Relaxed crystal structures

Ag2Ge2RuS5 (R-3m), relaxed in r2SCAN+rVV10:
{"group": "R-3m", "cell": {"a": 3.651, "c": 48.849}, "sites": [["Ag", "6c", 0, 0, 0.0582], ["Ge", "6c", 0, 0, 0.1989], ["Ru", "3a", 0, 0, 0], ["S", "3b", 0, 0, 0.5], ["S", "6c", 0, 0, 0.1073], ["S", "6c", 0, 0, 0.3097]]}

Ag2Ge2RuS5 (P1), relaxed in r2SCAN+rVV10:
{"group": "P1", "cell": {"a": 5.596, "b": 5.604, "c": 50.019, "alpha": 89.32, "beta": 89.94, "gamma": 89.96}, "sites": [["Ru", "1a", 0, 0, 0], ["Ru", "1a", 0.5013, 0.5006, -0.0001], ["Ru", "1a", 0.5005, -0.0036, 0.0562], ["Ru", "1a", 0, 0.4964, 0.0561], ["Ru", "1a", 0.0004, -0.0098, 0.1125], ["Ru", "1a", 0.4989, 0.4903, 0.1123], ["Ru", "1a", 0.5056, -0.0163, 0.1693], ["Ru", "1a", -0.0071, 0.4803, 0.1686], ["S", "1a", 0.1163, 0.6191, 0.9887], ["S", "1a", 0.3848, 0.119, 0.9886], ["S", "1a", 0.6132, 0.8866, 0.012], ["S", "1a", 0.8879, 0.3866, 0.012], ["S", "1a", 0.3886, 0.3861, 0.0437], ["S", "1a", 0.1123, 0.8864, 0.0438], ["S", "1a", 0.8879, 0.1078, 0.0689], ["S", "1a", 0.6126, 0.6081, 0.0688], ["S", "1a", 0.1116, 0.6046, 0.0997], ["S", "1a", 0.3877, 0.1039, 0.0998], ["S", "1a", 0.6119, 0.877, 0.125], ["S", "1a", 0.8869, 0.377, 0.1248], ["S", "1a", 0.3872, 0.3754, 0.1559], ["S", "1a", 0.1117, 0.8733, 0.1568], ["S", "1a", 0.8918, 0.0911, 0.1811], ["S", "1a", 0.6059, 0.5953, 0.1812], ["Ge", "1a", 0.1225, 0.4716, 0.2142], ["Ge", "1a", 0.421, 0.1329, 0.2136], ["S", "1a", 0.2558, 0.7566, 0.244], ["S", "1a", 0.7496, 0.2792, 0.2409], ["Ge", "1a", 0.525, 0.5245, 0.2655], ["S", "1a", 0.762, 0.7656, 0.2883], ["S", "1a", 0.2843, 0.274, 0.2883], ["Ge", "1a", 0.5203, 0.0158, 0.31], ["S", "1a", 0.7704, 0.2474, 0.3325], ["S", "1a", 0.2712, 0.7785, 0.3325], ["Ge", "1a", 0.0205, 0.0107, 0.355], ["S", "1a", 0.2552, 0.2586, 0.3774], ["S", "1a", 0.7854, 0.758, 0.3774], ["Ge", "1a", 0.0201, 0.5059, 0.4], ["S", "1a", 0.2701, 0.7383, 0.4223], ["S", "1a", 0.7697, 0.2688, 0.4223], ["Ge", "1a", 0.5197, 0.5011, 0.4449], ["S", "1a", 0.7545, 0.7489, 0.4672], ["S", "1a", 0.2845, 0.2486, 0.4672], ["Ge", "1a", 0.5193, -0.0037, 0.4898], ["S", "1a", 0.7693, 0.2287, 0.5121], ["S", "1a", 0.2689, 0.7592, 0.5121], ["Ge", "1a", 0.0189, -0.0084, 0.5347], ["S", "1a", 0.2537, 0.2393, 0.557], ["S", "1a", 0.7837, 0.739, 0.557], ["Ge", "1a", 0.0185, 0.4868, 0.5796], ["S", "1a", 0.2687, 0.7192, 0.6019], ["S", "1a", 0.768, 0.2497, 0.6019], ["Ge", "1a", 0.5181, 0.482, 0.6245], ["S", "1a", 0.7536, 0.7303, 0.6467], ["S", "1a", 0.2822, 0.2288, 0.6467], ["Ge", "1a", 0.5176, -0.0228, 0.6693], ["S", "1a", 0.7647, 0.2118, 0.6918], ["S", "1a", 0.27, 0.7375, 0.6918], ["Ge", "1a", 0.0179, -0.0275, 0.714], ["S", "1a", 0.2362, 0.2265, 0.738], ["S", "1a", 0.799, 0.7164, 0.7385], ["Ge", "1a", 0.0085, 0.4566, 0.7683], ["Ag", "1a", 0.5254, -0.0271, 0.769], ["Ag", "1a", 0.5104, 0.4722, 0.7755], ["Ag", "1a", 0.3095, 0.1627, 0.8148], ["Ag", "1a", 0.8085, 0.2478, 0.8126], ["Ag", "1a", 0.194, 0.6798, 0.8107], ["Ag", "1a", 0.7011, 0.7641, 0.8168], ["Ag", "1a", 0.0335, -0.0369, 0.8545], ["Ag", "1a", 0.5436, 0.0012, 0.8629], ["Ag", "1a", -0.0434, 0.4789, 0.8596], ["Ag", "1a", 0.4616, 0.4819, 0.8545], ["Ag", "1a", 0.1843, 0.2033, 0.899], ["Ag", "1a", 0.6828, 0.3264, 0.9055], ["Ag", "1a", 0.3037, 0.7029, 0.8991], ["Ag", "1a", 0.8169, 0.8187, 0.906], ["Ag", "1a", 0.434, 0.0022, 0.9407], ["Ag", "1a", 0.0693, 0.4957, 0.9412], ["Ge", "1a", 0.9153, 0.0496, 0.9507], ["Ge", "1a", 0.5879, 0.5537, 0.9506]]}

Ag2Ge2RuS5 (P21), relaxed in r2SCAN+rVV10:
{"group": "P2_1", "cell": {"a": 5.629, "b": 5.66, "c": 49.179, "beta": 88.22}, "sites": [["Ru", "2a", -0.007, 0, 0.0285], ["Ru", "2a", 0.4922, 0.4995, 0.0284], ["Ru", "2a", 0.4807, -0.0073, 0.0854], ["Ru", "2a", -0.0258, 0.4904, 0.0855], ["S", "2a", 0.1086, 0.6132, 0.0157], ["S", "2a", 0.3829, 0.1132, 0.0157], ["S", "2a", 0.6009, 0.8873, 0.0413], ["S", "2a", 0.8778, 0.3877, 0.0414], ["S", "2a", 0.3703, 0.386, 0.0732], ["S", "2a", 0.0912, 0.8878, 0.0732], ["S", "2a", 0.8673, 0.108, 0.0979], ["S", "2a", 0.5884, 0.6096, 0.0971], ["S", "2a", 0.0492, 0.5957, 0.1317], ["S", "2a", 0.4136, 0.0383, 0.1334], ["Ge", "2a", 0.1956, 0.3019, 0.1536], ["Ag", "2a", 0.7059, 0.7776, 0.1573], ["S", "2a", 0.4286, 0.5118, 0.1842], ["S", "2a", -0.0459, 0.0813, 0.1839], ["Ge", "2a", 0.6924, 0.3045, 0.2084], ["Ag", "2a", 0.2024, 0.7973, 0.2207], ["S", "2a", 0.8457, 0.5725, 0.2347], ["S", "2a", 0.5073, 0.0648, 0.2387], ["Ag", "2a", 0.1545, 0.2955, 0.25], ["Ag", "2a", 0.762, 1.045, 0.2811], ["Ag", "2a", 0.1395, 0.7097, 0.2833], ["S", "2a", 0.5871, 0.6691, 0.298], ["S", "2a", 1.0585, 0.2786, 0.3043], ["Ge", "2a", 0.7944, 0.4879, 0.3306], ["Ag", "2a", 0.3533, 0.975, 0.3254], ["S", "2a", 1.0179, 0.7412, 0.3528], ["S", "2a", 0.5609, 0.263, 0.3564], ["Ag", "2a", 0.2656, 0.506, 0.3836], ["Ag", "2a", 0.7852, 0.9855, 0.3862], ["S", "2a", 0.5095, 0.749, 0.4175], ["S", "2a", 0.0334, 0.2399, 0.4175], ["Ge", "2a", 0.2662, 0.996, 0.4436], ["Ge", "2a", 0.7656, 0.4949, 0.4414], ["Ge", "2a", 0.0033, 0.7429, 0.471], ["Ge", "2a", 0.513, 0.2483, 0.4711], ["Ge", "2a", 0.2496, 0.4953, 0.4998]]}

Ag2Ge2RuS5 (Cc), relaxed in r2SCAN+rVV10:
{"group": "Cc", "cell": {"a": 13.485, "b": 9.705, "c": 6.845, "beta": 120.66}, "sites": [["Ru", "4a", 0, -0.0108, 0], ["Ge", "4a", 0.0064, 0.2297, 0.0858], ["Ge", "4a", 0.264, 0.2462, 0.0444], ["S", "4a", -0.0225, 0.2516, 0.3921], ["S", "4a", 0.1399, 0.0269, 0.8859], ["S", "4a", 0.8702, 0.0381, 0.6204], ["S", "4a", 0.1826, 0.3373, 0.2556], ["S", "4a", 0.9019, 0.3904, 0.8225], ["Ag", "4a", 0.1195, 0.4219, 0.6382], ["Ag", "4a", 0.272, 0.1721, 0.6318]]}

Ag2GeRuSiS5 (Cc), no spin, relaxed in r2SCAN+rVV10:
{"group": "Cc", "cell": {"a": 12.707, "b": 9.773, "c": 6.959, "beta": 122.49}, "sites": [["Ru", "4a", 0, -0.0174, 0], ["Ge", "4a", 0.0203, 0.2154, 0.1163], ["Si", "4a", 0.2892, 0.2271, 0.117], ["S", "4a", -0.012, 0.2582, 0.4041], ["S", "4a", 0.1599, 0.0563, 0.8961], ["S", "4a", 0.8587, 0.0636, 0.6041], ["S", "4a", 0.2156, 0.3036, 0.3133], ["S", "4a", 0.948, 0.3937, 0.8543], ["Ag", "4a", 0.1312, 0.4152, 0.7378], ["Ag", "4a", 0.2713, 0.1521, 0.6794]]}

Ag2Ge2RuS5 (P21/c), relaxed in r2SCAN+rVV10:
{"group": "P2_1/a", "cell": {"a": 6.052, "b": 16.938, "c": 8.743, "beta": 118.08}, "sites": [["Ru", "4e", 0.453, 0.1975, -0.087], ["Ge", "4e", 0.0612, 0.0981, 0.09], ["Ge", "4e", 0.1109, 0.9148, 0.2165], ["S", "4e", 0.3429, 0.0254, 0.3063], ["S", "4e", 0.7026, 0.0967, 0.1019], ["S", "4e", 0.8171, 0.9003, 0.2922], ["S", "4e", 0.2626, 0.2129, 0.0977], ["S", "4e", 0.3374, 0.8, 0.2638], ["Ag", "4e", 0.4901, 0.2192, 0.4198], ["Ag", "4e", 0.9026, 0.1174, 0.408]]}

Ag2Ge2RuS5 (P1), relaxed in r2SCAN+rVV10:
{"group": "P1", "cell": {"a": 5.634, "b": 5.627, "c": 49.251, "alpha": 87.74, "beta": 90.62, "gamma": 90.18}, "sites": [["Ru", "1a", 0, 0, 0], ["Ru", "1a", 0.4996, 0.5005, 0], ["Ru", "1a", 0.5056, 0.9825, 0.057], ["Ru", "1a", 1.0049, 0.4823, 0.057], ["Ru", "1a", 1.0106, 0.9623, 0.1141], ["Ru", "1a", 0.5101, 0.4625, 0.1141], ["Ru", "1a", 0.5211, 0.9373, 0.1703], ["Ru", "1a", 1.0196, 0.4302, 0.171], ["S", "1a", 0.1152, 0.6222, 0.9887], ["S", "1a", 0.3821, 0.122, 0.9887], ["S", "1a", 0.6143, 0.8837, 0.0121], ["S", "1a", 0.8871, 0.3835, 0.0121], ["S", "1a", 0.3918, 0.3755, 0.0445], ["S", "1a", 0.116, 0.8757, 0.0445], ["S", "1a", 0.8939, 0.0908, 0.07], ["S", "1a", 0.6192, 0.5914, 0.07], ["S", "1a", 0.1219, 0.5796, 0.1013], ["S", "1a", 0.3966, 0.0799, 0.1011], ["S", "1a", 0.6244, 0.8478, 0.1269], ["S", "1a", 0.9003, 0.3458, 0.1267], ["S", "1a", 0.4019, 0.3275, 0.1586], ["S", "1a", 0.1294, 0.8316, 0.1589], ["S", "1a", 0.911, 0.0451, 0.1835], ["S", "1a", 0.6363, 0.5519, 0.1815], ["S", "1a", 0.1178, 0.4826, 0.2171], ["S", "1a", 0.4762, -0.0181, 0.221], ["Ge", "1a", 0.162, 0.1342, 0.242], ["Ge", "1a", 0.5422, 0.5488, 0.2302], ["S", "1a", 0.3401, 0.3307, 0.2776], ["S", "1a", 0.9074, 0.8812, 0.2646], ["Ge", "1a", 0.1167, 0.6268, 0.2921], ["S", "1a", 0.3645, 0.8523, 0.3154], ["S", "1a", 0.8595, 0.3954, 0.3148], ["Ge", "1a", 0.6128, 0.6115, 0.3385], ["S", "1a", 0.8487, 0.8555, 0.361], ["S", "1a", 0.3826, 0.3521, 0.3612], ["Ge", "1a", 0.6182, 0.0956, 0.3839], ["S", "1a", 0.8709, 0.3213, 0.4065], ["S", "1a", 0.3699, 0.8541, 0.4066], ["Ge", "1a", 0.1226, 0.08, 0.4292], ["S", "1a", 0.358, 0.3226, 0.4519], ["S", "1a", 0.8915, 0.8217, 0.4519], ["Ge", "1a", 0.1269, 0.5643, 0.4745], ["S", "1a", 0.3795, 0.79, 0.4972], ["S", "1a", 0.8785, 0.3231, 0.4972], ["Ge", "1a", 0.6311, 0.5487, 0.5199], ["S", "1a", 0.8664, 0.7913, 0.5426], ["S", "1a", 0.4, 0.2904, 0.5426], ["Ge", "1a", 0.6353, 0.033, 0.5653], ["S", "1a", 0.8879, 0.2585, 0.5879], ["S", "1a", 0.387, 0.7918, 0.5879], ["Ge", "1a", 0.1396, 0.0173, 0.6106], ["S", "1a", 0.3752, 0.261, 0.6332], ["S", "1a", 0.9082, 0.7584, 0.6332], ["Ge", "1a", 0.1446, 0.5022, 0.656], ["S", "1a", 0.4007, 0.7322, 0.6778], ["S", "1a", 0.8949, 0.2565, 0.6783], ["Ge", "1a", 0.6518, 0.489, 0.7007], ["S", "1a", 0.8804, 0.7427, 0.7239], ["S", "1a", 0.4159, 0.2624, 0.7272], ["Ge", "1a", 0.6197, -0.0433, 0.7525], ["Ge", "1a", 0.9622, 0.5697, 0.773], ["Ag", "1a", 0.0198, 0.0992, 0.7723], ["Ag", "1a", 0.434, 0.5418, 0.7701], ["Ag", "1a", 0.2427, 0.2955, 0.8164], ["Ag", "1a", 0.733, 0.3095, 0.8134], ["Ag", "1a", 0.2299, 0.7985, 0.8135], ["Ag", "1a", 0.7225, 0.813, 0.8116], ["Ag", "1a", -0.0177, 0.0292, 0.8545], ["Ag", "1a", 0.4953, 0.0457, 0.8588], ["Ag", "1a", 0.9834, 0.5367, 0.8586], ["Ag", "1a", 0.4942, 0.5485, 0.8551], ["Ag", "1a", 0.1821, 0.2316, 0.8991], ["Ag", "1a", 0.6821, 0.3458, 0.9037], ["Ag", "1a", 0.2917, 0.7356, 0.8994], ["Ag", "1a", 0.7973, 0.8425, 0.9039], ["Ag", "1a", 0.4445, 0.0242, 0.9406], ["Ag", "1a", 0.048, 0.5176, 0.9408], ["Ge", "1a", 0.9203, 0.0603, 0.9496], ["Ge", "1a", 0.5734, 0.5637, 0.9497]]}

Ag2GeS3 (Cmc21), no spin, relaxed in r2SCAN+rVV10:
{"group": "Cmc2_1", "cell": {"a": 11.677, "b": 7.025, "c": 6.418}, "sites": [["Ag", "8b", 0.1523, 0.3581, 0], ["Ge", "4a", 0, 0.1579, 0.4707], ["S", "8b", 0.1584, 0.3017, 0.3873], ["S", "4a", 0, 0.142, 0.8342]]}

Ag2Ge2RuS5 (Amm2), relaxed in r2SCAN+rVV10:
{"group": "Amm2", "cell": {"a": 3.538, "b": 35.285, "c": 6.226}, "sites": [["Ag", "2a", 0, 0, 0], ["Ag", "2b", 0.5, 0, 0.4314], ["Ag", "4d", 0, 0.209, 0.365], ["Ge", "4e", 0.5, 0.1019, 0.1546], ["Ge", "4e", 0.5, 0.1995, 0.7171], ["Ru", "4d", 0, 0.1012, 0.6427], ["S", "4d", 0, 0.0665, 0.9667], ["S", "4d", 0, 0.1383, 0.3262], ["S", "4d", 0, 0.2199, 0.9431], ["S", "4e", 0.5, 0.0669, 0.48], ["S", "4e", 0.5, 0.1347, 0.8038]]}

Ag2GeRuS4 (P2/m), no spin, relaxed in r2SCAN+rVV10:
{"group": "P2/m", "cell": {"a": 6.126, "b": 3.56, "c": 7.572, "beta": 108.58}, "sites": [["Ru", "1a", 0, 0, 0], ["Ge", "1e", 0.5, 0.5, 0], ["Ag", "1g", 0.5, 0, 0.5], ["Ag", "1f", 0, 0.5, 0.5], ["S", "2m", 0.3902, 0, 0.175], ["S", "2n", 0.9049, 0.5, 0.1684]]}
